Relaxed surfaces of Ag3Al4 (R-3m)

Miller indices refer to the conventional cell with roughly a = 2.9 Å, c = 45.9 Å. A slab's termination, or an adsorbate's site, needn't be the most stable one. Unless it was free, the lattice is the bulk crystal's, which may come from another functional.

A (10-17) slab (15 Ag and 20 Al atoms), relaxed in LDA:
35
Lattice="2.9103 0 0 -1.4552 16.1889 0 0 0 23.8432" pbc="T T F"
Ag 0 3.801 7.236
Al 1.455 6.027 7.184
Ag 1.455 10.671 7.237
Al 0 12.948 7.217
Ag 1.455 1.354 7.307
Al 0 8.426 7.278
Al 1.455 15.334 7.29
Al 1.455 0.071 9.645
Ag 0 2.294 9.628
Ag 1.455 4.747 9.568
Al 0 6.965 9.566
Al 1.455 9.341 9.618
Ag 0 11.61 9.598
Al 1.455 13.884 9.589
Ag 1.455 3.209 11.941
Ag 0 5.655 11.902
Al 1.455 7.884 11.887
Al 0 10.241 11.929
Ag 1.455 12.527 11.922
Al 0 14.812 11.914
Al 0 0.98 11.956
Ag 1.455 6.571 14.215
Al 0 8.793 14.198
Ag 0 13.443 14.246
Al 1.455 15.712 14.225
Al 1.455 1.899 14.278
Ag 0 4.117 14.275
Al 1.455 11.169 14.254
Ag 0 7.51 16.536
Al 1.455 0.438 16.565
Ag 1.455 5.064 16.607
Al 1.455 9.719 16.554
Al 0 12.105 16.626
Ag 1.455 14.382 16.606
Al 0 2.838 16.659

A (10-14) slab (15 Ag and 20 Al atoms), relaxed in LDA:
35
Lattice="2.9103 0 0 0 15.4528 0 0 0 26.3791" pbc="T T F"
Ag 0 7.127 7.412
Al 1.455 9.286 7.541
Al 0 11.577 8.004
Ag 1.455 13.776 8.283
Al 0 0.55 8.588
Al 1.455 2.869 9.004
Ag 0 5.047 9.261
Ag 1.455 7.516 9.74
Al 0 9.742 10.036
Al 1.455 12.089 10.454
Ag 0 14.338 10.761
Al 1.455 1.135 11.082
Al 0 3.475 11.457
Ag 1.455 5.655 11.794
Ag 0 8.104 12.142
Al 1.455 10.317 12.482
Al 0 12.638 12.87
Ag 1.455 14.905 13.19
Al 0 1.719 13.509
Al 1.455 4.04 13.897
Ag 0 6.253 14.238
Ag 1.455 8.702 14.585
Al 0 10.882 14.922
Al 1.455 13.222 15.297
Ag 0 0.019 15.619
Al 1.455 2.268 15.925
Al 0 4.614 16.343
Ag 1.455 6.841 16.64
Ag 0 9.309 17.118
Al 1.455 11.488 17.375
Al 0 13.806 17.791
Ag 1.455 0.581 18.096
Al 0 2.78 18.375
Al 1.455 5.071 18.838
Ag 0 7.229 18.967

A (1 0 -1 10) slab (15 Ag and 20 Al atoms), relaxed in LDA:
35
Lattice="2.9103 0 0 0 17.265 0 0 0 25.0276" pbc="T T F"
Ag 0 5.496 7.403
Al 1.455 3.326 7.543
Al 0 1.008 7.8
Ag 1.455 16.034 8.13
Al 0 13.826 8.474
Al 1.455 11.463 8.684
Ag 0 9.289 8.992
Ag 1.455 6.915 9.363
Al 0 4.679 9.838
Al 1.455 2.293 10.036
Ag 0 0.026 10.333
Al 1.455 15.033 10.67
Al 0 12.671 10.935
Ag 1.455 10.472 11.225
Ag 0 8.064 11.59
Al 1.455 5.86 11.918
Al 0 3.494 12.216
Ag 1.455 1.226 12.514
Al 0 16.224 12.812
Al 1.455 13.858 13.11
Ag 0 11.654 13.437
Ag 1.455 9.245 13.803
Al 0 7.047 14.092
Al 1.455 4.685 14.357
Ag 0 2.427 14.695
Al 1.455 0.16 14.992
Al 0 15.039 15.19
Ag 1.455 12.803 15.664
Ag 0 10.429 16.036
Al 1.455 8.255 16.344
Al 0 5.892 16.553
Ag 1.455 3.683 16.898
Al 0 1.445 17.228
Al 1.455 16.392 17.484
Ag 0 14.222 17.624

A (0001) slab (3 Ag and 4 Al atoms), relaxed in LDA:
7
Lattice="2.9103 0 0 -1.4552 2.5204 0 0 0 27.19" pbc="T T F"
Ag 0 0 7.124
Al 0 1.68 9.202
Al 1.455 0.84 11.433
Ag 0 0 13.595
Al 0 1.68 15.757
Al 1.455 0.84 17.988
Ag 0 0 20.066
